Relaxed structures from a DFT study of the aqueous equilibrium [MoO2(OH)2(H2O)] + C3H6O3 ⇌ [MoO2(C3H5O3)(OH)(H2O)] + H2O; ligand, in any protonation state: L-lactate

They can include metastable forms and fragments. Learned potentials proposed many of the starting structures.

A dissolved species (3 C, 8 H, 1 Mo and 7 O atoms, singlet), relaxed in B3LYP-D4 in a continuum of water:
19
pbc="F F F"
Mo 0.569 0.512 -1.718
O -0.79 0.852 -0.386
C -1.053 0.118 0.784
C -2.393 -0.617 0.695
C 0.101 -0.843 0.982
O 0.097 -1.541 2.088
O 0.975 -0.935 0.121
H -1.063 0.802 1.652
H -3.19 0.12 0.526
H -2.383 -1.337 -0.137
H -2.599 -1.152 1.633
O 1.722 1.957 -0.145
O -0.157 -0.778 -2.572
O 2.423 0.115 -2.015
O 0.356 1.891 -2.699
H 0.868 -2.142 2.128
H 1.211 2.157 0.655
H 2.563 1.587 0.17
H 2.743 -0.766 -1.762

A dissolved species (3 C, 6 H, 1 Mo and 6 O atoms, singlet), relaxed in B3LYP-D4 in a continuum of water:
16
pbc="F F F"
Mo 1.832 -1.054 0.021
O 1.075 0.671 0.223
C -0.28 1.081 0.188
C -0.656 1.648 -1.18
C -1.124 -0.129 0.545
O -0.617 -1.245 0.596
O -2.394 0.114 0.769
H -0.427 1.846 0.969
H 0 2.501 -1.405
H -0.536 0.882 -1.961
H -1.699 1.996 -1.172
O 3.486 -0.674 -0.097
O 1.829 -2.328 1.418
O 1.376 -1.763 -1.458
H -2.877 -0.712 0.97
H 1.012 -2.834 1.573

A dissolved species (3 C, 8 H, 1 Mo and 7 O atoms, singlet), relaxed in B3LYP-D4 in a continuum of water:
19
pbc="F F F"
Mo -0.553 -1.401 0.792
O -0.861 0.468 0.703
C -1.004 1.222 -0.484
C 0.011 2.354 -0.574
C -0.887 0.224 -1.639
O -0.682 -1.002 -1.228
O -0.982 0.541 -2.816
H -2.03 1.632 -0.509
H 1.039 1.962 -0.597
H -0.103 3.023 0.291
H -0.168 2.935 -1.491
O 0.133 -1.357 2.545
O -2.093 -1.987 1.128
O 1.706 -0.649 0.313
O 0.231 -2.989 0.144
H 0.883 -2.984 -0.579
H 1.019 -0.996 2.724
H 1.923 0.235 0.65
H 2.416 -1.23 0.627

A dissolved species (3 C, 6 H, 1 Mo and 6 O atoms, singlet), relaxed in B3LYP-D4 in a continuum of water:
16
pbc="F F F"
Mo 0.906 0.383 -1.448
O 0.278 -0.538 0.128
C -1.043 -0.384 0.614
C -1.06 0.044 2.075
C -1.738 0.639 -0.296
O -2.884 1.018 -0.154
O -0.947 1.071 -1.27
H -1.591 -1.336 0.492
H -0.544 1.008 2.203
H -0.556 -0.719 2.686
H -2.098 0.142 2.426
O 2.678 -0.686 -0.861
O 0.808 -0.273 -3.016
O 1.758 1.858 -1.46
H 2.571 -1.639 -0.685
H 3.461 -0.587 -1.433

A dissolved species with 12 outer waters (3 C, 32 H, 1 Mo and 19 O atoms, singlet), relaxed in B3LYP-D4 in a continuum of water:
55
pbc="F F F"
Mo -1.274 1.03 -1.526
O -2.638 1.659 -0.296
C -2.833 1.259 1.039
C -4.265 0.788 1.283
C -1.811 0.178 1.324
O -1.736 -0.333 2.512
O -1.062 -0.167 0.401
H -2.601 2.104 1.714
H -4.959 1.605 1.041
H -4.499 -0.082 0.651
H -4.4 0.513 2.339
O -0.047 2.567 -0.196
O -2.112 -0.263 -2.289
O 0.503 0.316 -1.691
O -1.295 2.31 -2.66
H -0.945 -0.986 2.538
H 0.774 2.937 -0.628
H 0.229 2.296 0.71
H 0.597 -0.683 -1.79
O -0.752 -6.144 0.623
H -0.718 -5.17 0.462
H -1.478 -6.263 1.253
O -3.004 -2.46 -0.771
H -2.731 -1.681 -1.303
H -3.549 -2.091 -0.059
O 0.972 -2.273 -1.852
H 0.427 -2.724 -1.161
H 1.88 -2.246 -1.478
O 3.489 -1.791 -0.667
H 3.093 -1.214 0.026
H 4 -2.466 -0.195
O 1.901 -0.133 0.808
H 1.38 0.092 0.007
H 1.763 0.634 1.405
O -0.591 -3.439 0.115
H -1.478 -3.078 -0.131
H -0.313 -2.942 0.915
O 2.128 3.603 -1.378
H 2.391 2.879 -2.01
H 2.866 3.677 -0.754
O 0.336 -1.868 2.27
H 0.965 -1.289 1.763
H 0.831 -2.23 3.021
O -1.711 4.749 0.347
H -1.111 5.418 0.706
H -1.13 3.982 0.141
O 2.528 1.528 -3.055
H 3.325 0.988 -2.843
H 1.781 1.051 -2.619
O 4.721 -0.069 -2.431
H 5.403 0.421 -1.947
H 4.352 -0.708 -1.775
O 0.872 1.941 2.335
H 0.241 1.581 2.979
H 1.295 2.691 2.78

A dissolved species with 12 outer waters (3 C, 32 H, 1 Mo and 19 O atoms, singlet), relaxed in B3LYP-D4 in a continuum of water:
55
pbc="F F F"
Mo -1.47 0.964 -1.134
O -2.89 1.449 0.085
C -3.071 0.975 1.398
C -4.467 0.384 1.586
C -1.971 -0.038 1.663
O -1.933 -0.634 2.797
O -1.146 -0.243 0.749
H -2.92 1.806 2.113
H -5.218 1.154 1.36
H -4.617 -0.475 0.916
H -4.603 0.057 2.627
O -0.336 2.436 0.37
O -2.253 -0.35 -1.948
O 0.319 0.403 -1.383
O -1.564 2.298 -2.212
H -1.123 -1.37 2.839
H -0.157 3.282 -0.099
H 0.548 2.089 0.661
H 0.642 -0.46 -0.987
O 2.054 1.478 1.235
H 2.402 2.103 1.915
H 2.718 1.477 0.499
O 2.47 0.643 -3.031
H 1.623 0.722 -2.534
H 2.524 -0.325 -3.187
O -0.636 -2.327 -3.274
H -1.141 -1.613 -2.832
H -0.883 -3.128 -2.787
O -3.015 -2.609 -0.458
H -2.778 -1.821 -0.993
H -3.458 -3.206 -1.079
O 2.13 -2.145 -3.121
H 1.153 -2.226 -3.252
H 2.53 -2.833 -3.673
O 2.155 -1.112 1.984
H 3.002 -1.28 2.423
H 2.131 -0.135 1.793
O 3.885 1.396 -0.803
H 3.445 1.082 -1.634
H 4.561 0.73 -0.609
O -0.622 -3.622 0.522
H -1.484 -3.291 0.175
H 0.055 -3.083 0.052
O -0.112 4.568 -1.392
H -0.688 3.952 -1.89
H -0.673 5.335 -1.199
O 1.284 -1.897 -0.487
H 1.816 -1.711 0.321
H 1.885 -2.119 -1.226
O -0.142 -2.33 2.851
H 0.709 -1.876 2.624
H -0.345 -2.885 2.046
O 2.904 3.222 3.196
H 2.991 4.13 2.866
H 3.78 3.011 3.556

A dissolved species with 12 outer waters (3 C, 30 H, 1 Mo and 18 O atoms, singlet), relaxed in B3LYP-D4 in a continuum of water:
52
pbc="F F F"
Mo 2.697 0.755 -1.504
O 1.857 2.474 -1.244
C 0.485 2.785 -1.41
C 0.244 3.553 -2.708
C -0.28 1.478 -1.374
O 0.377 0.422 -1.357
O -1.565 1.539 -1.373
H 0.161 3.391 -0.546
H 0.841 4.475 -2.696
H 0.536 2.943 -3.576
H -0.819 3.821 -2.798
O 4.303 1.301 -1.307
O 2.66 -0.664 -0.298
O 2.567 0.204 -3.114
H -2.033 0.584 -1.326
H 1.899 -1.321 -0.123
O 1.744 1.694 2.883
H 2.093 2.393 2.28
H 0.824 1.533 2.583
O 2.799 3.583 1.135
H 2.406 4.464 1.222
H 2.505 3.26 0.255
O 0.872 -2.382 0.403
H 0.737 -3.105 -0.261
H 1.314 -2.759 1.205
O -4.04 -2.373 1.66
H -3.111 -2.051 1.582
H -4.32 -2.134 2.556
O -5.211 -1.095 -0.475
H -4.902 -1.532 0.358
H -5.675 -0.295 -0.185
O 3.352 -0.482 2.407
H 2.763 0.279 2.64
H 3.28 -0.524 1.43
O -0.672 -1.816 -2.885
H -0.075 -1.127 -2.54
H -1.51 -1.601 -2.422
O -2.613 -0.722 -1.192
H -3.594 -0.763 -1.054
H -2.224 -1.02 -0.322
O 0.379 -4.042 -1.683
H -0.052 -3.298 -2.176
H -0.321 -4.698 -1.547
O -0.937 1.202 2.092
H -1.486 1.432 2.859
H -1.221 1.818 1.397
O -1.523 -1.356 1.172
H -1.31 -0.466 1.535
H -0.653 -1.763 0.928
O 2.209 -2.955 2.707
H 1.63 -2.992 3.484
H 2.612 -2.048 2.724

A dissolved species with 12 outer waters (3 C, 30 H, 1 Mo and 18 O atoms, singlet), relaxed in B3LYP-D4 in a continuum of water:
52
pbc="F F F"
Mo 2.11 -0.391 -2.222
O 1.711 1.481 -2.035
C 0.432 2.061 -1.841
C -0.137 2.611 -3.147
C -0.451 0.979 -1.254
O -0.021 -0.18 -1.233
O -1.62 1.324 -0.82
H 0.527 2.87 -1.097
H 0.554 3.366 -3.549
H -0.261 1.803 -3.883
H -1.111 3.086 -2.964
O 3.736 -0.208 -2.698
O 2.288 -1.579 -0.795
O 1.295 -1.119 -3.542
H -2.136 0.524 -0.404
H 1.498 -1.993 -0.289
O 2.978 2.015 0.571
H 3.403 1.145 0.765
H 2.675 1.935 -0.352
O -2.279 4.127 -0.241
H -1.708 4.217 0.558
H -2.128 3.209 -0.528
O 0.375 -2.586 0.604
H 0.084 -1.791 1.124
H -0.401 -2.782 0.025
O 0.722 1.972 2.171
H 1.506 1.945 1.572
H 0.264 1.105 2.08
O -0.615 4.311 1.968
H -1.089 4.428 2.804
H -0.152 3.435 2.054
O -0.64 -1.989 4.335
H -0.326 -2.821 3.9
H -1.519 -2.201 4.682
O -0.574 -0.478 2.048
H -0.686 -0.938 2.917
H -1.457 -0.471 1.626
O -1.881 -2.847 -0.954
H -2.394 -3.669 -0.956
H -1.69 -2.638 -1.908
O -1.299 -2.214 -3.518
H -1.892 -1.52 -3.847
H -0.406 -1.808 -3.538
O -2.783 -0.64 0.296
H -2.561 -1.49 -0.173
H -3.748 -0.601 0.379
O 0.372 -4.129 2.915
H 0.38 -3.696 2.028
H -0.227 -4.885 2.823
O 4.047 -0.502 1.09
H 3.787 -0.798 1.976
H 3.451 -0.986 0.477
